Relaxed structures from a DFT study of these cases:
- MoO2Br2 adsorbed on a full inhibitor layer of bis(dimethylamino)dimethylsilane (bound by SiMe2(NMe2)2 → SiC6H17N2* + ½ H2; 2.0 per nm²) on bare Mo(110)
- the reaction MoO2Br2 → MoO2Br* + Br* at a full inhibitor layer of bis(dimethylamino)dimethylsilane (bound by SiMe2(NMe2)2 → SiC6H17N2* + ½ H2; 2.0 per nm²) on bare Mo(110)
- the reaction MoO2Br2 → MoO2Br2* (between the inhibitors) at a full inhibitor layer of bis(dimethylamino)dimethylsilane (bound by SiMe2(NMe2)2 → SiC6H17N2* + ½ H2; 2.0 per nm²) on bare Mo(110)
- MoO2Br2 adsorbed on a full inhibitor layer of bis(dimethylamino)dimethylsilane (bound by SiMe2(NMe2)2 → SiC6H17N2* + ½ H2; 2.0 per nm²), less one molecule per cell, on bare Mo(110)
- the reaction MoO2Br2 → MoO2Br* + Br* at a full inhibitor layer of bis(dimethylamino)dimethylsilane (bound by SiMe2(NMe2)2 → SiC6H17N2* + ½ H2; 2.0 per nm²), less one molecule per cell, on bare Mo(110)

They can include metastable forms and reference structures, such as a clean host or a free molecule. Learned potentials proposed many of the starting structures, and made any amorphous part.

A slab (Br2C18H51Mo89N6O2Si3), relaxed in r2SCAN+rVV10 with the first 44 atoms held:
171
Lattice="12.9631 0 0 -6.1003 11.8623 0 0 0 27.5" pbc="T T F"
Mo 6.482 0 6
Mo 9.15 0.539 6
Mo 11.819 1.078 6
Mo 1.525 1.618 6
Mo 4.194 2.157 6
Mo 6.863 2.696 6
Mo 9.532 3.235 6
Mo -0.762 3.774 6
Mo 1.906 4.314 6
Mo 4.575 4.853 6
Mo 7.244 5.392 6
Mo -3.05 5.931 6
Mo -0.381 6.47 6
Mo 2.288 7.01 6
Mo 4.957 7.549 6
Mo 7.625 8.088 6
Mo -2.669 8.627 6
Mo 0 9.166 6
Mo 2.669 9.706 6
Mo 5.338 10.245 6
Mo -4.957 10.784 6
Mo -2.288 11.323 6
Mo 0 0 8.223
Mo 2.669 0.539 8.223
Mo 5.338 1.078 8.223
Mo 8.007 1.618 8.223
Mo 10.676 2.157 8.223
Mo 0.381 2.696 8.223
Mo 3.05 3.235 8.223
Mo 5.719 3.774 8.223
Mo 8.388 4.314 8.223
Mo -1.906 4.853 8.223
Mo 0.763 5.392 8.223
Mo 3.431 5.931 8.223
Mo 6.1 6.47 8.223
Mo 8.769 7.01 8.223
Mo -1.525 7.549 8.223
Mo 1.144 8.088 8.223
Mo 3.813 8.627 8.223
Mo 6.482 9.166 8.223
Mo -3.813 9.706 8.223
Mo -1.144 10.245 8.223
Mo 1.525 10.784 8.223
Mo 4.194 11.323 8.223
Mo 4.199 2.133 10.44
Mo 6.849 2.702 10.442
Mo -0.798 3.769 10.439
Mo -0.38 6.458 10.428
Mo 7.636 8.093 10.45
Mo 5.348 10.246 10.441
Mo -2.272 11.29 10.434
Mo 6.482 0.008 10.452
Mo 9.162 0.541 10.479
Mo 11.812 1.072 10.496
Mo 1.522 1.62 10.462
Mo 9.51 3.223 10.469
Mo 1.91 4.309 10.474
Mo 4.565 4.844 10.463
Mo 7.26 5.41 10.455
Mo -3.045 5.932 10.466
Mo 2.304 7 10.481
Mo 4.948 7.542 10.467
Mo -2.679 8.616 10.486
Mo 0.016 9.15 10.457
Mo 2.68 9.727 10.454
Mo -4.972 10.795 10.457
Mo 5.673 3.827 12.542
Mo 0.813 5.345 12.548
Mo 2.657 0.597 12.589
Mo 5.298 1.089 12.596
Mo 7.946 1.676 12.615
Mo 0.268 2.709 12.638
Mo 8.4 4.348 12.586
Mo -1.942 4.824 12.566
Mo 6.126 6.461 12.554
Mo -1.454 7.471 12.604
Mo 1.13 8.087 12.552
Mo 3.865 8.595 12.615
Mo 6.513 9.161 12.569
Mo -3.679 9.643 12.621
Mo -1.129 10.311 12.611
Mo 1.529 10.725 12.611
Mo 10.631 2.106 12.741
Mo 3.064 3.264 12.705
Mo 8.728 7.032 12.723
Mo 4.129 11.336 12.673
Mo 6.865 11.751 12.665
Mo 3.488 6.063 12.839
O 1.354 0.071 14.22
O 0.319 2.618 14.612
C -2.483 9.907 14.582
C 2.864 11.055 14.616
Mo 2.002 1.884 14.693
H 4.492 8.377 14.681
H -1.383 10.128 14.703
H 1.77 10.752 14.673
Br 2.242 4.752 14.811
H -2.313 5.369 14.815
C 3.731 7.559 14.762
H 5.548 1.807 14.859
N 7.665 1.789 14.942
H 8.575 3.692 14.874
H 7.947 9.606 14.93
H 6.799 3.698 15.038
H 0.746 7.214 15.018
N -1.36 7.255 14.965
H 2.767 8.059 14.969
H 6.71 8.303 14.97
H -0.552 5.312 15.129
N 8.697 7.593 15.079
H -2.96 10.75 15.092
H 6.261 0.204 15.232
H 3.325 10.235 15.175
H 5.413 11.553 15.151
C 6.357 1.276 15.403
N 10.549 1.583 15.363
C 7.717 3.197 15.353
C -1.478 5.844 15.361
C 7.682 8.638 15.366
H 0.045 8.81 15.389
H 5.214 4.928 15.456
H 7.312 6.084 15.521
C -0.078 7.735 15.527
Si -2.684 8.331 15.49
Si 8.988 0.762 15.569
H -0.421 0.996 15.733
C 11.549 0.57 15.799
H 8.991 5.61 15.783
C 8.283 6.424 15.884
H 10.097 3.564 15.994
H -1.165 3.101 16.086
H 5.04 9.663 16.117
C 10.777 2.756 16.236
H 7.805 3.314 16.445
H -1.673 5.731 16.439
H 7.557 8.762 16.446
H 6.187 1.497 16.462
C 4.963 5.176 16.492
Si 4.111 6.841 16.47
H -0.007 7.49 16.591
H 11.375 0.265 16.839
Br 3.256 1.467 16.835
H 4.365 4.351 16.879
H 8.183 6.694 16.944
H 5.89 5.219 17.067
C 5.173 9.375 17.16
H 10.646 2.491 17.295
N 5.2 7.94 17.299
H 2.332 8.853 17.269
C 8.645 0.55 17.407
N 2.638 6.772 17.409
C -2.603 8.497 17.355
H 6.122 9.815 17.498
H 1.7 11.734 17.548
H -1.701 9.044 17.64
H 2.495 4.696 17.727
H -3.45 9.08 17.726
H 4.378 9.856 17.751
H 9.495 0.116 17.936
H 8.394 1.49 17.906
H -2.597 7.541 17.886
C 2.191 8.029 17.977
H 1.052 5.612 18.155
C 2.152 5.634 18.16
H 1.123 7.986 18.221
C 5.599 7.566 18.645
H 5.559 6.485 18.782
H 6.629 7.894 18.848
H 2.717 8.293 18.908
H 2.472 5.657 19.214
H 4.958 8.022 19.415

A slab (Br2C12H34Mo89N4O2Si2), relaxed in r2SCAN+rVV10 with the first 44 atoms held:
145
Lattice="12.9631 0 0 -6.1003 11.8623 0 0 0 25" pbc="T T F"
Mo 6.482 0 6
Mo 9.15 0.539 6
Mo 11.819 1.078 6
Mo 1.525 1.618 6
Mo 4.194 2.157 6
Mo 6.863 2.696 6
Mo 9.532 3.235 6
Mo -0.762 3.774 6
Mo 1.906 4.314 6
Mo 4.575 4.853 6
Mo 7.244 5.392 6
Mo -3.05 5.931 6
Mo -0.381 6.47 6
Mo 2.288 7.01 6
Mo 4.957 7.549 6
Mo 7.625 8.088 6
Mo -2.669 8.627 6
Mo 0 9.166 6
Mo 2.669 9.706 6
Mo 5.338 10.245 6
Mo -4.957 10.784 6
Mo -2.288 11.323 6
Mo 0 0 8.223
Mo 2.669 0.539 8.223
Mo 5.338 1.078 8.223
Mo 8.007 1.618 8.223
Mo 10.676 2.157 8.223
Mo 0.381 2.696 8.223
Mo 3.05 3.235 8.223
Mo 5.719 3.774 8.223
Mo 8.388 4.314 8.223
Mo -1.906 4.853 8.223
Mo 0.763 5.392 8.223
Mo 3.431 5.931 8.223
Mo 6.1 6.47 8.223
Mo 8.769 7.01 8.223
Mo -1.525 7.549 8.223
Mo 1.144 8.088 8.223
Mo 3.813 8.627 8.223
Mo 6.482 9.166 8.223
Mo -3.813 9.706 8.223
Mo -1.144 10.245 8.223
Mo 1.525 10.784 8.223
Mo 4.194 11.323 8.223
Mo 1.892 4.3 10.447
Mo -0.391 6.456 10.439
Mo 2.248 7.047 10.399
Mo 2.654 9.728 10.44
Mo -4.966 10.792 10.438
Mo 6.482 0.023 10.464
Mo 9.166 0.547 10.483
Mo 11.82 1.067 10.465
Mo 1.547 1.621 10.46
Mo 4.204 2.165 10.46
Mo 6.864 2.697 10.461
Mo 9.522 3.223 10.478
Mo -0.789 3.746 10.451
Mo 4.6 4.843 10.466
Mo 7.27 5.395 10.455
Mo -3.041 5.947 10.455
Mo 4.933 7.553 10.474
Mo 7.623 8.098 10.496
Mo -2.68 8.624 10.475
Mo -0.015 9.17 10.458
Mo 5.347 10.22 10.464
Mo -2.283 11.317 10.464
Mo 3.282 5.932 12.549
Mo 1.154 8.079 12.533
Mo 2.688 0.58 12.557
Mo 5.352 1.109 12.595
Mo 0.392 2.692 12.57
Mo 5.666 3.819 12.64
Mo 8.439 4.34 12.558
Mo -1.916 4.803 12.572
Mo 0.71 5.329 12.565
Mo 6.528 9.211 12.621
Mo -1.149 10.309 12.604
Mo 1.564 10.706 12.61
Mo 4.155 11.315 12.596
Mo 6.865 11.84 12.583
Mo 7.981 1.652 12.65
Mo 6.217 6.481 12.671
Mo -1.491 7.486 12.663
Mo 3.841 8.553 12.668
Mo -3.772 9.696 12.659
Mo 10.742 2.101 12.759
Mo 3.018 3.199 12.756
Mo 8.846 7.082 12.761
O 5.379 7.969 13.939
O 6.103 5.067 14.239
Mo 4.434 6.079 14.576
C -2.608 10.017 14.603
C 3.113 10.905 14.571
H -1.537 10.372 14.679
H 2.018 10.649 14.689
H 0.934 7.701 14.937
H 8.659 3.583 15.006
H -1.8 5.46 15.045
N -1.176 7.488 15.01
H 5.71 11.472 14.982
H -0.053 1.015 15.074
N 10.853 1.523 15.137
N 7.9 1.615 15.051
H 3.581 10.063 15.103
H -3.128 10.822 15.14
H 5.79 1.541 15.155
N 8.844 7.502 15.234
H 0.055 9.224 15.241
H -0.072 5.719 15.312
H 7.784 9.361 15.265
H 0.477 11.822 15.34
H 6.953 3.458 15.437
Br 3.465 3.75 15.382
Si 9.327 0.628 15.507
C 11.969 0.588 15.453
C -1.072 6.109 15.533
H 6.787 7.931 15.537
C 0.07 8.158 15.455
Si -2.612 8.427 15.541
C 6.654 1.016 15.592
C 7.93 2.998 15.572
H 9.378 5.485 15.581
H -0.827 3.091 15.684
H 10.429 3.522 15.722
H 7.673 5.855 15.8
C 7.753 8.38 15.751
C 11.136 2.732 15.944
C 8.686 6.225 15.965
H 12.072 0.447 16.537
Br 3.427 7.418 16.468
H 0.249 7.992 16.523
H 8.189 3.027 16.641
H -1.219 6.075 16.622
H 6.597 1.145 16.681
H 7.841 8.504 16.837
H 11.11 2.507 17.019
H 8.843 6.356 17.044
C 9.273 0.362 17.362
C -2.443 8.682 17.394
H -1.504 9.198 17.604
H 2.308 11.606 17.615
H 4.054 11.67 17.695
H -3.243 9.319 17.776
H 9.212 1.279 17.952
H -2.447 7.759 17.978

A slab (Br2C12H34Mo89N4O2Si2), relaxed in r2SCAN+rVV10 with the first 44 atoms held:
145
Lattice="12.9631 0 0 -6.1003 11.8623 0 0 0 25" pbc="T T F"
Mo 6.482 0 6
Mo 9.15 0.539 6
Mo 11.819 1.078 6
Mo 1.525 1.618 6
Mo 4.194 2.157 6
Mo 6.863 2.696 6
Mo 9.532 3.235 6
Mo -0.762 3.774 6
Mo 1.906 4.314 6
Mo 4.575 4.853 6
Mo 7.244 5.392 6
Mo -3.05 5.931 6
Mo -0.381 6.47 6
Mo 2.288 7.01 6
Mo 4.957 7.549 6
Mo 7.625 8.088 6
Mo -2.669 8.627 6
Mo 0 9.166 6
Mo 2.669 9.706 6
Mo 5.338 10.245 6
Mo -4.957 10.784 6
Mo -2.288 11.323 6
Mo 0 0 8.223
Mo 2.669 0.539 8.223
Mo 5.338 1.078 8.223
Mo 8.007 1.618 8.223
Mo 10.676 2.157 8.223
Mo 0.381 2.696 8.223
Mo 3.05 3.235 8.223
Mo 5.719 3.774 8.223
Mo 8.388 4.314 8.223
Mo -1.906 4.853 8.223
Mo 0.763 5.392 8.223
Mo 3.431 5.931 8.223
Mo 6.1 6.47 8.223
Mo 8.769 7.01 8.223
Mo -1.525 7.549 8.223
Mo 1.144 8.088 8.223
Mo 3.813 8.627 8.223
Mo 6.482 9.166 8.223
Mo -3.813 9.706 8.223
Mo -1.144 10.245 8.223
Mo 1.525 10.784 8.223
Mo 4.194 11.323 8.223
Mo 6.877 2.697 10.432
Mo 1.898 4.323 10.436
Mo -0.386 6.457 10.442
Mo 2.267 7.049 10.41
Mo 2.67 9.736 10.44
Mo 5.352 10.228 10.448
Mo -4.969 10.795 10.432
Mo 6.484 0.015 10.468
Mo 9.169 0.547 10.482
Mo 11.812 1.072 10.463
Mo 1.54 1.617 10.457
Mo 4.204 2.158 10.451
Mo 9.52 3.231 10.481
Mo -0.781 3.749 10.461
Mo 4.588 4.852 10.482
Mo 7.259 5.408 10.487
Mo -3.038 5.938 10.466
Mo 4.947 7.555 10.477
Mo 7.628 8.083 10.477
Mo -2.679 8.618 10.482
Mo -0.01 9.171 10.459
Mo -2.29 11.313 10.466
Mo 1.142 8.091 12.537
Mo 0.002 0.009 12.585
Mo 2.668 0.559 12.568
Mo 5.358 1.086 12.569
Mo 8.001 1.648 12.639
Mo 0.364 2.691 12.553
Mo 5.683 3.745 12.605
Mo 8.447 4.336 12.58
Mo -1.932 4.826 12.59
Mo 0.748 5.342 12.556
Mo 3.303 5.943 12.572
Mo -1.484 7.513 12.645
Mo 6.559 9.218 12.551
Mo -3.748 9.715 12.636
Mo -1.151 10.297 12.633
Mo 1.555 10.703 12.625
Mo 4.164 11.289 12.609
Mo 3.059 3.237 12.742
Mo 8.723 7.044 12.749
Mo 3.847 8.588 12.651
Mo 10.741 2.112 12.755
Mo 6.146 6.475 12.779
O 4.439 7.06 13.946
O 5.934 5.024 14.269
Mo 4.008 4.913 14.62
C -2.675 10.025 14.613
C 3.118 10.924 14.594
H -1.588 10.315 14.719
H 2.013 10.697 14.693
H -2.05 5.466 14.938
H 5.729 11.477 14.929
H -0.019 1.011 15.034
N 7.946 1.658 15.042
H 8.766 3.602 14.963
N -1.337 7.458 15.017
H 7.62 9.397 14.983
N 10.891 1.531 15.135
H 0.777 7.604 15.076
H 3.563 10.078 15.138
H -3.172 10.849 15.145
H 5.837 1.621 15.16
N 8.664 7.537 15.166
H 6.586 7.963 15.231
Br 3.013 2.553 15.312
H -0.309 5.638 15.276
H 6.595 0.032 15.368
C 12.003 0.584 15.417
H 7.041 3.534 15.354
H -0.062 9.147 15.354
Si 9.356 0.658 15.511
C 8.002 3.052 15.525
C -1.299 6.058 15.477
Si -2.769 8.423 15.52
C 7.531 8.439 15.515
C 6.693 1.091 15.603
C -0.095 8.078 15.555
H -0.768 3.094 15.663
H 7.472 5.894 15.719
H 10.488 3.519 15.779
H 9.204 5.575 15.774
C 11.206 2.727 15.954
C 8.443 6.318 15.981
H 12.127 0.421 16.496
H 8.237 3.107 16.599
Br 2.741 5.856 16.598
H -1.488 5.973 16.559
H -0.001 7.893 16.632
H 7.497 8.633 16.595
H 6.646 1.239 16.689
H 11.225 2.48 17.023
H 8.45 6.555 17.053
C 9.3 0.43 17.373
C -2.666 8.629 17.383
H -1.825 9.28 17.631
H 2.351 11.659 17.642
H 4.097 11.78 17.728
H -3.564 9.111 17.777
H 9.21 1.363 17.934
H -2.529 7.692 17.927

A slab (Br2C12H34Mo89N4O2Si2), relaxed in r2SCAN+rVV10 with the first 44 atoms held:
145
Lattice="12.9631 0 0 -6.1003 11.8623 0 0 0 25" pbc="T T F"
Mo 6.482 0 6
Mo 9.15 0.539 6
Mo 11.819 1.078 6
Mo 1.525 1.618 6
Mo 4.194 2.157 6
Mo 6.863 2.696 6
Mo 9.532 3.235 6
Mo -0.762 3.774 6
Mo 1.906 4.314 6
Mo 4.575 4.853 6
Mo 7.244 5.392 6
Mo -3.05 5.931 6
Mo -0.381 6.47 6
Mo 2.288 7.01 6
Mo 4.957 7.549 6
Mo 7.625 8.088 6
Mo -2.669 8.627 6
Mo 0 9.166 6
Mo 2.669 9.706 6
Mo 5.338 10.245 6
Mo -4.957 10.784 6
Mo -2.288 11.323 6
Mo 0 0 8.223
Mo 2.669 0.539 8.223
Mo 5.338 1.078 8.223
Mo 8.007 1.618 8.223
Mo 10.676 2.157 8.223
Mo 0.381 2.696 8.223
Mo 3.05 3.235 8.223
Mo 5.719 3.774 8.223
Mo 8.388 4.314 8.223
Mo -1.906 4.853 8.223
Mo 0.763 5.392 8.223
Mo 3.431 5.931 8.223
Mo 6.1 6.47 8.223
Mo 8.769 7.01 8.223
Mo -1.525 7.549 8.223
Mo 1.144 8.088 8.223
Mo 3.813 8.627 8.223
Mo 6.482 9.166 8.223
Mo -3.813 9.706 8.223
Mo -1.144 10.245 8.223
Mo 1.525 10.784 8.223
Mo 4.194 11.323 8.223
Mo 1.53 1.62 10.446
Mo 4.208 2.151 10.429
Mo 6.862 2.696 10.438
Mo -0.801 3.785 10.445
Mo -0.381 6.468 10.444
Mo 2.266 7.019 10.428
Mo 5.359 10.245 10.444
Mo -2.272 11.271 10.432
Mo 6.486 0.006 10.453
Mo 9.16 0.546 10.476
Mo 11.794 1.075 10.459
Mo 9.509 3.225 10.475
Mo 1.897 4.324 10.476
Mo 4.574 4.852 10.456
Mo 7.26 5.409 10.483
Mo -3.048 5.946 10.478
Mo 4.956 7.549 10.459
Mo 7.645 8.098 10.496
Mo -2.679 8.609 10.5
Mo 0.002 9.149 10.459
Mo 2.672 9.719 10.461
Mo -4.968 10.793 10.452
Mo 2.744 0.558 12.547
Mo 5.328 1.107 12.572
Mo 0.281 2.653 12.586
Mo 5.633 3.812 12.565
Mo 8.406 4.333 12.583
Mo -1.932 4.823 12.558
Mo 0.868 5.328 12.64
Mo 3.475 6.009 12.587
Mo -1.462 7.462 12.634
Mo 1.166 8.039 12.565
Mo 3.808 8.616 12.573
Mo 6.429 9.104 12.574
Mo -1.106 10.286 12.598
Mo 1.546 10.733 12.611
Mo 4.167 11.324 12.645
Mo 6.869 11.79 12.64
Mo 7.958 1.66 12.652
Mo 3.02 3.214 12.704
Mo 6.152 6.5 12.655
Mo 10.671 2.069 12.758
Mo 8.734 7.047 12.773
Mo -3.737 9.742 12.79
O 1.402 3.801 13.984
O -4.575 11.472 14.015
Mo 1.637 1.68 14.408
C -2.385 9.859 14.627
C 2.974 10.94 14.603
H -1.264 9.999 14.658
H 1.884 10.639 14.677
Br 4.905 5.345 14.756
H -2.102 5.33 14.869
H 5.619 1.648 15.013
N 7.741 1.669 15.018
H 8.58 3.607 14.964
N -1.238 7.254 15.026
H 0.876 7.269 15.035
H 3.455 10.11 15.139
H -0.346 5.35 15.189
N 8.779 7.535 15.197
H 6.764 8.192 15.196
H 7.952 9.52 15.193
H -2.767 10.733 15.166
H 5.513 11.434 15.192
H 6.366 0.055 15.298
N 10.67 1.495 15.285
H 6.841 3.544 15.314
C -1.297 5.84 15.42
H 0.142 8.847 15.394
H -0.276 0.935 15.531
C 6.451 1.119 15.512
C 7.799 3.061 15.506
Si 9.115 0.651 15.56
C 0.045 7.775 15.558
Si -2.593 8.295 15.555
C 7.734 8.524 15.589
C 11.694 0.518 15.733
H 9.149 5.511 15.711
H 7.456 5.995 15.739
H -0.985 3.032 15.846
H 10.282 3.518 15.788
C 8.471 6.314 15.975
C 10.954 2.716 16.065
H -1.488 5.716 16.497
H 6.332 1.294 16.588
H 8.005 3.113 16.585
H 0.146 7.557 16.629
H 7.658 8.595 16.682
H 11.635 0.347 16.816
Br 2.45 1.966 16.791
H 10.877 2.531 17.146
H 8.535 6.507 17.054
C 8.904 0.397 17.409
C -2.473 8.5 17.415
H 1.87 11.726 17.604
H -1.575 9.07 17.662
H -3.32 9.071 17.803
H 3.608 11.643 17.815
H 8.876 1.326 17.985
H -2.427 7.556 17.962
